Relaxed structures from a DFT study of Gd in place of Hf paired with a vacancy of O at the 180° domain wall on (010) in polar orthorhombic (Pca21) Hf0.5Zr0.5O2

They can include metastable forms and reference structures, such as a clean host or a free molecule. Learned potentials proposed many of the starting structures, and made any amorphous part.

The defect with the wall at one place (GdHf27O111Zr28, charge +1), relaxed in r2SCAN+rVV10:
167
Lattice="5.0629 5.2509 0 -5.0629 5.2509 0 0.001 0.0001 35.2089" pbc="T T T"
O -1.292 1.386 0.246
O -3.838 6.519 0.246
O 1.225 6.52 0.244
O -1.291 6.638 0.245
Hf 0.004 2.817 1.177
Zr -2.528 5.084 1.181
Zr 2.534 5.083 1.18
Hf 0.004 8.068 1.177
O 1.891 3.274 2.116
O -0.633 4.571 2.145
O 1.891 8.526 2.117
O -0.634 9.822 2.146
O -0.617 1.94 2.898
O -3.164 5.903 2.922
O 1.899 5.903 2.922
O -0.618 7.19 2.899
Hf 0.032 0.177 3.87
Hf 0.032 5.428 3.871
Zr -2.499 7.707 3.861
Zr 2.563 7.707 3.861
O -1.225 3.867 4.818
O -3.772 4.007 4.816
O 1.291 4.007 4.816
O -1.225 9.117 4.819
O 1.294 1.38 5.246
O -1.223 6.492 5.243
O 3.84 6.492 5.243
O 1.294 6.631 5.246
Hf 0.039 2.797 6.184
Zr -2.493 5.074 6.188
Zr 2.57 5.074 6.188
Hf 0.039 8.048 6.184
O -3.147 3.266 7.138
O 1.916 3.266 7.138
O -0.605 4.554 7.164
O -0.605 9.805 7.164
O -0.603 1.93 7.918
O -3.146 5.884 7.946
O 1.917 5.884 7.945
O -0.603 7.181 7.918
Hf 0.039 0.168 8.878
Hf 0.038 5.42 8.878
Zr -2.495 7.688 8.868
Zr 2.569 7.688 8.868
O 1.266 3.869 9.815
O -1.248 3.982 9.82
O 3.814 3.982 9.819
O 1.266 9.12 9.815
O 1.295 1.361 10.27
O -1.222 6.489 10.27
O 3.841 6.489 10.269
O 1.295 6.611 10.268
Hf 0.001 2.787 11.178
Zr -2.53 5.058 11.181
Zr 2.534 5.057 11.177
Hf 0.002 8.037 11.177
O -1.876 3.252 12.143
O -1.874 8.504 12.145
O 0.652 4.533 12.174
O 0.648 9.787 12.173
O 0.623 1.918 12.926
O -1.893 5.868 12.948
O 3.176 5.871 12.945
O 0.627 7.164 12.92
Hf -0.023 0.15 13.87
Hf -0.019 5.397 13.871
Zr -2.552 7.681 13.861
Zr 2.515 7.669 13.857
O -1.263 3.972 14.848
O 3.795 3.988 14.849
O 1.251 9.084 14.846
O 1.254 3.834 14.86
O -1.284 1.358 15.28
O 1.238 6.446 15.255
O -3.829 6.45 15.268
O -1.281 6.612 15.263
Hf -0.007 2.755 16.2
Zr -2.545 5.04 16.175
Zr 2.523 5.056 16.209
Hf -0.007 8.012 16.181
O -1.844 3.263 17.205
O 0.683 4.491 17.221
O -1.839 8.515 17.189
O 0.685 9.746 17.227
O 0.633 1.877 17.94
O -1.857 5.875 17.922
O 0.678 7.133 17.886
O 3.202 5.867 18
Hf -0.008 0.098 18.902
Hf -0.048 5.4 18.851
Zr -2.538 7.637 18.858
Zr 2.52 7.667 18.891
O 1.266 3.808 19.867
O 3.791 3.938 19.895
O -1.258 3.976 19.905
O 1.24 9.03 19.91
O -3.8 6.367 20.248
O 1.212 6.421 20.208
O -1.267 6.66 20.264
O 3.765 6.553 20.437
Zr 2.421 4.99 21.105
Hf 0.032 2.732 21.256
Zr -2.47 5.053 21.276
Hf 0.038 8.004 21.273
O 0.805 4.441 22.288
O -1.606 3.238 22.374
O -3.981 4.239 22.387
O 3.51 3.729 22.465
O 0.891 1.83 22.802
O -1.653 6.116 22.845
O 1.009 6.932 22.795
Gd -0.068 0.085 23.933
Hf -0.034 5.422 23.973
Zr -2.6 7.767 24.017
Zr 2.346 7.958 24.015
O 1.084 3.855 24.927
O -1.414 4.193 24.983
O -1.428 1.537 25.115
O 3.58 4.059 25.099
O 1.118 9.089 25.11
O 1.136 6.508 25.318
O -1.332 6.72 25.301
O 1.209 1.329 25.4
Hf -0.141 2.805 26.329
Zr 2.359 5.137 26.384
Zr -2.649 5.171 26.409
Hf -0.164 8.066 26.436
O -1.938 3.325 27.305
O 0.57 4.549 27.328
O 3.117 3.338 27.392
O 0.595 9.819 27.385
O 0.601 1.943 28.028
O 3.187 5.989 28.002
O 0.636 7.154 28.033
O -1.876 5.98 28.061
Zr 2.452 7.753 29.049
Hf -0.09 0.207 29.067
Hf -0.08 5.439 29.075
Zr -2.632 7.744 29.085
O 1.156 3.884 30.011
O -1.356 4.052 30.002
O 3.707 4.062 30.016
O 1.164 9.127 30.01
O 1.169 1.256 30.421
O -1.35 1.426 30.402
O 1.179 6.508 30.409
O -1.337 6.662 30.42
Hf -0.094 2.82 31.4
Zr -2.621 5.102 31.403
Zr 2.443 5.111 31.405
Hf -0.085 8.073 31.393
O -1.949 3.294 32.327
O 3.111 3.293 32.326
O 0.569 4.58 32.352
O 0.574 9.83 32.356
O 0.594 1.951 33.098
O -1.927 5.915 33.128
O 3.144 5.92 33.124
O 0.599 7.199 33.093
Hf -0.043 0.196 34.09
Hf -0.046 5.448 34.088
Zr -2.575 7.717 34.081
Zr 2.488 7.717 34.084
O -1.262 3.893 35
O -3.811 4.014 35.005
O 1.252 4.015 35.003
O -1.262 9.145 34.999

The defect with the wall at one place (GdHf27O111Zr28, charge +1), relaxed in r2SCAN+rVV10:
167
Lattice="5.0629 5.2509 0 -5.0629 5.2509 0 0.001 0.0001 35.2089" pbc="T T T"
O -1.232 1.379 0.212
O -3.78 6.508 0.218
O 1.283 6.508 0.216
O -1.232 6.63 0.214
Hf 0.06 2.808 1.123
Zr -2.473 5.081 1.13
Zr 2.59 5.08 1.126
Hf 0.059 8.06 1.122
O -3.132 3.28 2.09
O 1.932 3.281 2.092
O -0.591 4.56 2.122
O -0.591 9.813 2.115
O -0.572 1.945 2.864
O -3.111 5.897 2.894
O 1.943 5.905 2.888
O -0.572 7.2 2.87
Hf 0.074 0.177 3.814
Hf 0.076 5.438 3.813
Zr -2.457 7.715 3.81
Zr 2.606 7.706 3.805
O -1.196 3.871 4.807
O -3.746 4.011 4.799
O 1.319 4.033 4.792
O -1.202 9.121 4.799
O -1.184 1.231 5.194
O 1.332 1.402 5.205
O -1.179 6.483 5.219
O 1.337 6.657 5.22
Hf 0.06 2.799 6.125
Zr -2.47 5.083 6.13
Hf 0.057 8.046 6.147
Zr 2.587 5.106 6.153
O 1.882 3.319 7.121
O -3.198 3.323 7.176
O -0.662 4.518 7.226
O -0.659 9.779 7.158
O -0.646 1.927 7.814
O -3.152 5.937 7.854
O 1.883 5.938 7.931
O -0.593 7.172 7.885
Hf 0.098 0.176 8.783
Zr -2.475 7.714 8.79
Zr 2.617 7.728 8.849
Hf 0.064 5.412 8.858
O 1.354 3.986 9.81
O -1.181 9.116 9.846
O -3.732 4.051 9.891
O -1.175 3.831 10.01
O 1.257 1.486 10.13
O 3.877 6.415 10.082
O -1.244 6.428 10.204
O 1.34 6.683 10.354
Zr 2.643 5.074 11.069
Zr -2.543 5.14 11.239
Hf -0.024 8.007 11.228
Hf 0.058 2.754 11.285
O 1.136 4.255 12.324
O 3.727 3.99 12.423
O 1.353 8.884 12.448
O -1.252 1.586 12.53
O -1.313 4.247 12.625
O -3.418 6.607 12.568
O -0.58 6.811 12.783
Gd -4.93 5.327 13.821
Zr -2.302 2.729 13.929
Hf 0.128 5.203 13.919
Zr -2.211 7.703 13.975
O 1.588 4.064 14.915
O 1.39 6.685 14.865
O -0.936 3.792 15.02
O -3.481 4.091 15.052
O -0.981 8.95 15.053
O -1.08 6.401 15.246
O -1.143 1.308 15.303
O -3.556 6.7 15.271
Zr 2.833 5.065 16.321
Hf 0.307 7.956 16.311
Hf 0.259 2.719 16.362
Zr -2.301 5.124 16.396
O -3.018 3.273 17.305
O 2.028 3.301 17.316
O -0.498 4.487 17.334
O -0.466 9.74 17.317
O 1.927 5.971 17.885
O -0.571 7.102 17.928
O -0.529 1.85 17.996
O -3.102 5.934 18.027
Zr -2.335 2.447 19.019
Hf -4.885 5.386 19.039
Hf 0.184 5.401 19.002
Zr -2.349 7.704 19.02
O -1.063 3.83 19.967
O -3.604 4.008 19.966
O 1.456 4.023 19.956
O -1.061 9.077 19.967
O 1.446 6.627 20.336
O -1.082 1.205 20.371
O -1.071 6.463 20.353
O -3.625 6.629 20.379
Hf 0.183 2.783 21.349
Hf 0.191 8.027 21.347
Zr -2.343 5.07 21.357
Zr 2.713 5.064 21.362
O -3.019 3.256 22.278
O 2.039 3.26 22.281
O -0.477 4.545 22.306
O -0.477 9.789 22.304
O -0.509 1.915 23.045
O -0.512 7.166 23.043
O -3.046 5.882 23.08
O 2.007 5.89 23.071
Hf 0.134 0.167 24.038
Hf 0.131 5.42 24.041
Zr -2.401 7.687 24.036
Zr 2.663 7.689 24.037
O -3.714 3.868 24.951
O 1.349 3.868 24.95
O -1.168 3.99 24.952
O -1.168 9.241 24.951
O -1.14 1.244 25.404
O -1.14 6.496 25.406
O -3.688 6.614 25.404
O 1.375 6.614 25.402
Hf 0.078 2.798 26.334
Zr -2.452 5.064 26.341
Zr 2.612 5.063 26.34
Hf 0.078 8.049 26.334
O -1.809 3.258 27.274
O -4.351 4.556 27.303
O 0.712 4.556 27.302
O -1.809 8.51 27.274
O 0.697 1.927 28.056
O -1.823 5.893 28.08
O 3.241 5.893 28.08
O 0.697 7.178 28.055
Hf 0.044 0.169 29.027
Hf 0.044 5.419 29.027
Zr -2.488 7.699 29.021
Zr 2.575 7.699 29.021
O 1.299 3.863 29.975
O -1.218 4.003 29.971
O 3.845 4.003 29.971
O 1.299 9.114 29.975
O -1.219 1.377 30.402
O -3.766 6.49 30.401
O 1.297 6.49 30.4
O -1.219 6.628 30.402
Hf 0.033 2.799 31.339
Zr -2.498 5.075 31.346
Zr 2.565 5.075 31.346
Hf 0.032 8.05 31.339
O -1.845 3.27 32.294
O -4.391 4.561 32.318
O 0.672 4.561 32.319
O -1.846 8.521 32.293
O 0.672 1.938 33.073
O -1.852 5.893 33.102
O 3.211 5.893 33.101
O 0.671 7.189 33.073
Hf 0.027 0.182 34.032
Hf 0.027 5.432 34.032
Zr -2.504 7.701 34.026
Zr 2.559 7.702 34.026
O -1.203 3.887 34.972
O -3.75 4 34.973
O 1.314 3.999 34.973
O -1.203 9.138 34.97

The defect with the wall at one place (GdHf27O111Zr28, charge +1), relaxed in r2SCAN+rVV10:
167
Lattice="5.0629 5.2509 0 -5.0629 5.2509 0 0.001 0.0001 35.2089" pbc="T T T"
O -1.282 1.374 0.234
O -3.828 6.503 0.234
O 1.234 6.503 0.234
O -1.282 6.625 0.234
Hf 0.015 2.802 1.152
Zr -2.518 5.069 1.154
Zr 2.545 5.07 1.154
Hf 0.015 8.053 1.152
O 1.901 3.261 2.104
O -0.624 4.554 2.134
O 1.9 8.513 2.104
O -0.624 9.805 2.134
O -0.601 1.927 2.887
O -3.148 5.886 2.91
O 1.915 5.886 2.91
O -0.602 7.178 2.886
Hf 0.048 0.162 3.845
Hf 0.047 5.414 3.845
Zr -2.485 7.69 3.834
Zr 2.578 7.692 3.835
O -1.214 3.853 4.807
O -3.761 3.991 4.804
O 1.301 3.99 4.803
O -1.214 9.103 4.806
O 1.312 1.366 5.234
O -1.205 6.476 5.232
O 3.858 6.476 5.232
O 1.312 6.617 5.233
Hf 0.052 2.782 6.159
Zr -2.479 5.061 6.164
Zr 2.584 5.059 6.159
Hf 0.053 8.031 6.16
O -3.134 3.253 7.126
O 1.926 3.253 7.128
O -0.593 4.536 7.153
O -0.592 9.788 7.151
O -0.586 1.916 7.908
O -3.128 5.868 7.936
O 1.937 5.866 7.928
O -0.584 7.168 7.907
Zr -2.477 7.676 8.845
Zr 2.587 7.669 8.839
Hf 0.052 0.157 8.853
Hf 0.06 5.402 8.854
O 1.288 3.859 9.811
O -1.228 3.959 9.808
O 3.829 3.974 9.806
O 1.283 9.108 9.798
O 1.316 6.598 10.248
O -1.202 6.469 10.254
O 3.859 6.473 10.269
O -3.749 6.599 10.261
Zr -2.517 5.035 11.136
Hf 0.019 8.024 11.144
Hf 0.018 2.768 11.163
Zr 2.552 5.048 11.171
O -1.859 3.242 12.143
O -1.854 8.494 12.128
O 0.673 4.515 12.162
O 0.673 9.769 12.168
O 0.613 1.897 12.926
O -1.875 5.857 12.908
O 0.655 7.154 12.874
O 3.185 5.853 12.981
Hf -0.04 5.407 13.817
Zr -2.532 7.633 13.822
Hf -0.001 0.106 13.866
Zr 2.527 7.667 13.854
O 1.273 3.817 14.82
O -1.264 9.182 14.848
O -1.251 3.969 14.859
O 1.249 9.041 14.863
O -3.79 6.375 15.215
O 1.224 6.431 15.177
O -1.258 6.654 15.233
O 3.777 6.546 15.401
Zr 2.43 4.988 16.061
Hf 0.038 2.736 16.215
Zr -2.461 5.052 16.234
Hf 0.046 8.011 16.229
O 0.804 4.45 17.241
O -1.609 3.235 17.328
O -3.981 4.247 17.341
O 3.51 3.729 17.421
O 0.887 1.84 17.767
O -1.664 6.109 17.814
O 0.994 6.944 17.765
Gd -0.065 0.088 18.893
Hf -0.034 5.425 18.934
Zr -2.598 7.767 18.979
Zr 2.348 7.958 18.976
O 1.085 3.857 19.886
O -1.413 4.193 19.943
O -1.427 1.538 20.074
O 3.582 4.059 20.057
O 1.119 9.091 20.07
O 1.14 6.509 20.279
O -1.329 6.721 20.264
O 1.211 1.33 20.36
Hf -0.139 2.806 21.289
Zr 2.361 5.138 21.344
Zr -2.647 5.172 21.37
Hf -0.162 8.067 21.396
O -1.934 3.328 22.267
O 0.574 4.548 22.29
O 0.6 9.817 22.348
O 3.122 3.341 22.355
O 0.602 1.942 22.985
O -1.875 5.982 23.02
O 3.188 5.992 22.959
O 0.637 7.153 22.991
Hf -0.094 0.206 24.026
Hf -0.083 5.438 24.035
Zr -2.636 7.746 24.045
Zr 2.449 7.756 24.008
O 1.151 3.88 24.978
O -1.361 4.058 24.969
O 3.702 4.068 24.983
O 1.159 9.122 24.977
O 1.166 1.25 25.377
O -1.354 1.434 25.358
O 1.176 6.502 25.365
O -1.341 6.67 25.376
Hf -0.094 2.816 26.364
Zr -2.622 5.106 26.367
Zr 2.441 5.115 26.37
Hf -0.085 8.069 26.357
O -1.926 3.31 27.311
O 3.135 3.309 27.311
O 0.594 4.562 27.337
O 0.599 9.812 27.341
O 0.61 1.931 28.04
O 0.614 7.179 28.036
O -1.91 5.935 28.068
O 3.161 5.94 28.064
Zr -2.597 7.725 29.043
Zr 2.465 7.725 29.046
Hf -0.064 0.186 29.054
Hf -0.067 5.438 29.052
O 1.189 3.873 29.995
O -1.326 4.029 29.994
O 3.737 4.03 29.993
O 1.19 9.123 29.997
O 1.195 1.249 30.409
O -1.323 1.4 30.412
O 1.195 6.5 30.407
O -1.322 6.651 30.411
Hf -0.064 2.809 31.371
Zr -2.596 5.09 31.377
Zr 2.466 5.09 31.376
Hf -0.065 8.059 31.372
O -1.93 3.281 32.314
O 3.132 3.281 32.314
O 0.591 4.567 32.339
O 0.591 9.818 32.339
O 0.606 1.941 33.088
O -1.914 5.9 33.116
O 3.148 5.9 33.116
O 0.606 7.191 33.087
Hf -0.033 0.183 34.065
Hf -0.033 5.434 34.065
Zr -2.563 7.701 34.056
Zr 2.5 7.701 34.056
O -1.253 3.88 34.987
O -3.802 3.998 34.991
O 1.261 3.998 34.992
O -1.253 9.131 34.987

The defect with the wall at one place (GdHf27O111Zr28, charge +1), relaxed in r2SCAN+rVV10:
167
Lattice="5.0629 5.2509 0 -5.0629 5.2509 0 0.001 0.0001 35.2089" pbc="T T T"
O -1.285 1.37 0.234
O -3.831 6.5 0.233
O 1.232 6.5 0.233
O -1.285 6.621 0.233
Hf 0.012 2.797 1.152
Zr -2.521 5.066 1.153
Zr 2.542 5.066 1.154
Hf 0.012 8.049 1.152
O 1.895 3.258 2.105
O -0.63 4.548 2.135
O 1.895 8.509 2.105
O -0.63 9.799 2.135
O -0.607 1.921 2.885
O -3.153 5.882 2.908
O 1.91 5.882 2.909
O -0.606 7.173 2.885
Hf 0.044 0.157 3.844
Hf 0.044 5.408 3.844
Zr -2.488 7.687 3.833
Zr 2.575 7.687 3.833
O -1.218 3.843 4.81
O -3.766 3.99 4.809
O 1.296 3.989 4.809
O -1.218 9.094 4.811
O 1.308 1.368 5.229
O -1.21 6.463 5.227
O 3.853 6.464 5.227
O 1.308 6.618 5.23
Hf 0.043 2.772 6.16
Zr -2.487 5.058 6.164
Zr 2.577 5.057 6.163
Hf 0.044 8.022 6.162
O 1.89 3.264 7.148
O 1.894 8.513 7.149
O -0.63 4.511 7.176
O -0.629 9.763 7.175
O -0.613 1.89 7.887
O -3.157 5.881 7.91
O 1.912 5.877 7.915
O -0.609 7.142 7.886
Zr -2.471 7.675 8.841
Zr 2.595 7.672 8.842
Hf 0.06 0.143 8.853
Hf 0.066 5.385 8.853
O -1.197 3.819 9.837
O -3.747 3.977 9.827
O 1.312 3.974 9.838
O -1.202 9.081 9.834
O -1.184 6.446 10.239
O -3.729 6.604 10.248
O 3.883 6.451 10.263
O 1.335 6.601 10.254
Hf 0.071 2.753 11.185
Zr -2.461 5.042 11.161
Zr 2.603 5.041 11.185
Hf 0.068 8.017 11.158
O 1.934 3.237 12.15
O -0.593 4.5 12.185
O 1.939 8.477 12.151
O -0.577 9.76 12.192
O -3.123 5.834 12.932
O -0.593 7.13 12.883
O -0.563 1.897 12.976
O 1.962 5.847 12.969
Zr -2.456 7.619 13.838
Hf 0.082 0.122 13.897
Hf 0.05 5.418 13.852
Zr 2.617 7.683 13.851
O 1.308 3.844 14.804
O 1.303 9.108 14.817
O -1.228 9.158 14.842
O -1.204 3.962 14.855
O 1.33 6.623 15.234
O -1.162 6.505 15.266
O -3.708 6.572 15.256
O 3.887 6.405 15.41
Zr 2.459 4.984 16.052
Hf 0.055 2.754 16.219
Zr -2.422 5.044 16.227
Hf 0.088 8.054 16.201
O -4.057 4.341 17.249
O 0.738 4.54 17.192
O -1.695 3.176 17.276
O 3.443 3.73 17.412
O 0.825 1.932 17.84
O -1.759 6.064 17.879
O 0.859 7.051 17.852
Gd -0.046 0.103 18.896
Hf -0.044 5.45 18.948
Zr -2.591 7.766 18.996
Zr 2.362 7.939 19.007
O 1.105 3.888 19.884
O -1.396 4.169 19.938
O -1.42 1.519 20.096
O 3.61 4.049 20.056
O 1.143 9.107 20.063
O 1.156 6.52 20.305
O -1.317 6.706 20.294
O 1.221 1.343 20.384
Hf -0.12 2.817 21.295
Zr 2.383 5.133 21.343
Zr -2.629 5.171 21.373
Hf -0.142 8.074 21.397
O -1.928 3.324 22.266
O 0.582 4.554 22.291
O 0.607 9.824 22.346
O 3.129 3.336 22.353
O 0.6 1.951 22.998
O -1.879 5.974 23.035
O 3.188 5.987 22.971
O 0.633 7.162 23.006
Hf -0.085 0.208 24.03
Hf -0.074 5.44 24.04
Zr -2.627 7.746 24.049
Zr 2.457 7.755 24.013
O 1.16 3.882 24.98
O -1.351 4.055 24.971
O 3.711 4.066 24.985
O 1.168 9.125 24.978
O 1.174 1.252 25.382
O -1.345 1.431 25.364
O 1.185 6.504 25.371
O -1.332 6.669 25.382
Hf -0.087 2.816 26.366
Zr -2.614 5.106 26.369
Zr 2.449 5.114 26.372
Hf -0.078 8.07 26.359
O -1.921 3.308 27.313
O 3.14 3.307 27.312
O 0.599 4.562 27.339
O 0.604 9.813 27.343
O 0.612 1.931 28.044
O 0.617 7.179 28.04
O -1.907 5.934 28.072
O 3.165 5.938 28.068
Zr -2.593 7.724 29.044
Zr 2.469 7.723 29.048
Hf -0.061 0.185 29.055
Hf -0.064 5.437 29.053
O 1.192 3.872 29.996
O -1.323 4.026 29.994
O 3.74 4.027 29.994
O 1.193 9.121 29.997
O 1.198 1.248 30.411
O -1.32 1.397 30.413
O 1.198 6.499 30.409
O -1.319 6.649 30.413
Hf -0.062 2.807 31.372
Zr -2.594 5.088 31.377
Zr 2.468 5.087 31.377
Hf -0.063 8.057 31.373
O -1.93 3.278 32.314
O 3.133 3.278 32.314
O 0.592 4.565 32.339
O 0.592 9.816 32.34
O 0.604 1.938 33.089
O -1.915 5.897 33.117
O 3.148 5.897 33.117
O 0.605 7.188 33.088
Hf -0.035 0.18 34.065
Hf -0.034 5.43 34.065
Zr -2.564 7.698 34.056
Zr 2.499 7.698 34.056
O -1.255 3.877 34.987
O -3.804 3.994 34.992
O 1.259 3.994 34.992
O -1.255 9.128 34.987

The defect with the wall at one place (GdHf27O111Zr28, charge +1), relaxed in r2SCAN+rVV10:
167
Lattice="5.0629 5.2509 0 -5.0629 5.2509 0 0.001 0.0001 35.2089" pbc="T T T"
O -1.213 1.379 0.234
O -3.759 6.511 0.234
O 1.304 6.511 0.234
O -1.214 6.63 0.234
Hf 0.08 2.808 1.155
Zr -2.452 5.076 1.158
Zr 2.611 5.076 1.158
Hf 0.08 8.058 1.155
O -3.101 3.268 2.102
O 1.962 3.268 2.102
O -0.563 4.559 2.131
O -0.563 9.81 2.13
O -0.546 1.933 2.883
O -3.092 5.891 2.906
O 1.97 5.891 2.906
O -0.546 7.184 2.883
Hf 0.1 0.168 3.845
Hf 0.099 5.419 3.846
Zr -2.433 7.696 3.835
Zr 2.63 7.696 3.835
O -1.165 3.854 4.805
O -3.713 3.999 4.802
O 1.35 3.999 4.803
O -1.165 9.105 4.804
O -1.16 1.223 5.221
O -1.159 6.474 5.222
O -3.705 6.628 5.225
O 1.358 6.628 5.224
Hf 0.092 2.781 6.159
Zr -2.438 5.068 6.163
Zr 2.625 5.067 6.16
Hf 0.092 8.032 6.159
O -3.124 3.273 7.139
O 1.938 3.274 7.142
O -0.584 4.521 7.169
O -0.584 9.773 7.166
O -0.57 1.9 7.877
O -3.114 5.888 7.905
O 1.946 5.891 7.901
O -0.57 7.154 7.88
Hf 0.099 0.145 8.849
Hf 0.102 5.4 8.848
Zr -2.432 7.685 8.84
Zr 2.63 7.678 8.836
O -1.165 3.832 9.829
O -3.712 3.981 9.822
O 1.352 3.994 9.823
O -1.167 9.084 9.828
O -1.153 1.201 10.229
O -1.15 6.45 10.237
O -3.696 6.61 10.241
O 1.369 6.614 10.246
Hf 0.098 2.763 11.162
Zr -2.43 5.04 11.157
Zr 2.63 5.057 11.179
Hf 0.097 8.012 11.169
O 1.955 3.253 12.14
O -3.119 3.254 12.168
O -0.584 4.5 12.202
O -0.57 9.763 12.17
O -0.562 1.892 12.878
O -3.102 5.857 12.922
O -0.556 7.13 12.897
O 1.949 5.87 12.961
Hf 0.125 0.132 13.838
Zr -2.447 7.631 13.825
Hf 0.092 5.381 13.87
Zr 2.633 7.667 13.869
O 1.342 3.921 14.795
O -1.183 9.064 14.764
O -1.174 3.814 14.883
O -3.724 3.953 14.862
O -1.129 1.178 15.185
O -1.151 6.439 15.25
O -3.692 6.613 15.291
O 1.396 6.554 15.382
Zr 2.699 4.948 16.03
Hf 0.076 2.765 16.211
Zr -2.452 5.059 16.219
Hf 0.076 7.997 16.227
O -0.727 9.688 17.115
O 1.815 3.48 17.291
O -0.659 4.487 17.252
O 1.814 8.571 17.292
O -0.821 1.862 17.794
O -2.978 5.996 17.946
O -0.554 7.14 17.945
Zr -2.355 2.603 18.979
Gd -4.952 5.358 18.953
Hf -0.089 5.371 18.973
Zr -2.464 7.739 18.983
O 1.636 6.232 19.528
O 1.174 3.802 19.888
O 3.722 3.987 19.991
O -1.297 4.067 19.988
O 1.297 8.918 20.134
O -1.061 6.548 20.401
O -3.618 6.639 20.422
O -1.2 1.414 20.46
Zr 2.521 5.152 21.294
Hf 0.06 2.794 21.364
Zr -2.52 5.104 21.418
Hf -0.111 8.14 21.434
O 0.699 4.636 22.248
O 3.195 3.393 22.342
O -4.388 4.622 22.349
O -1.753 3.376 22.368
O 0.805 7.146 22.895
O 3.255 5.96 23.037
O 0.721 1.967 23.07
O -1.786 6.012 23.053
Hf 0.028 5.441 24.023
Zr 2.576 7.738 24.027
Hf 0.002 0.22 24.069
Zr -2.524 7.751 24.088
O 1.257 3.9 24.982
O -1.241 4.07 24.996
O 3.809 4.064 25
O 1.263 9.131 24.969
O -1.24 1.434 25.402
O -3.78 6.524 25.416
O 1.27 6.515 25.351
O -1.224 6.678 25.389
Hf 0.012 2.836 26.385
Zr -2.51 5.109 26.379
Zr 2.536 5.125 26.384
Hf 0.021 8.081 26.371
O -1.831 3.315 27.324
O -4.367 4.574 27.344
O 0.693 4.578 27.349
O -1.836 8.567 27.316
O 0.713 7.184 28.042
O 0.694 1.945 28.063
O -1.814 5.947 28.076
O 3.249 5.944 28.08
Hf 0.027 0.193 29.064
Hf 0.024 5.448 29.068
Zr -2.507 7.734 29.055
Zr 2.558 7.731 29.061
O 1.276 3.883 30.001
O -1.239 4.037 29.999
O 3.824 4.036 29.997
O 1.276 9.13 30
O -1.233 1.403 30.421
O -3.778 6.509 30.418
O 1.283 6.511 30.416
O -1.233 6.657 30.417
Hf 0.02 2.817 31.38
Zr -2.513 5.096 31.385
Zr 2.551 5.095 31.385
Hf 0.019 8.069 31.38
O -1.854 3.284 32.315
O -4.395 4.577 32.341
O 0.668 4.577 32.341
O -1.854 8.536 32.315
O 0.679 1.948 33.092
O -1.84 5.907 33.119
O 3.222 5.906 33.121
O 0.679 7.198 33.092
Hf 0.038 0.189 34.07
Hf 0.039 5.44 34.07
Zr -2.491 7.709 34.062
Zr 2.572 7.709 34.062
O -1.183 3.886 34.986
O -3.732 4.005 34.991
O 1.331 4.005 34.991
O -1.183 9.137 34.986
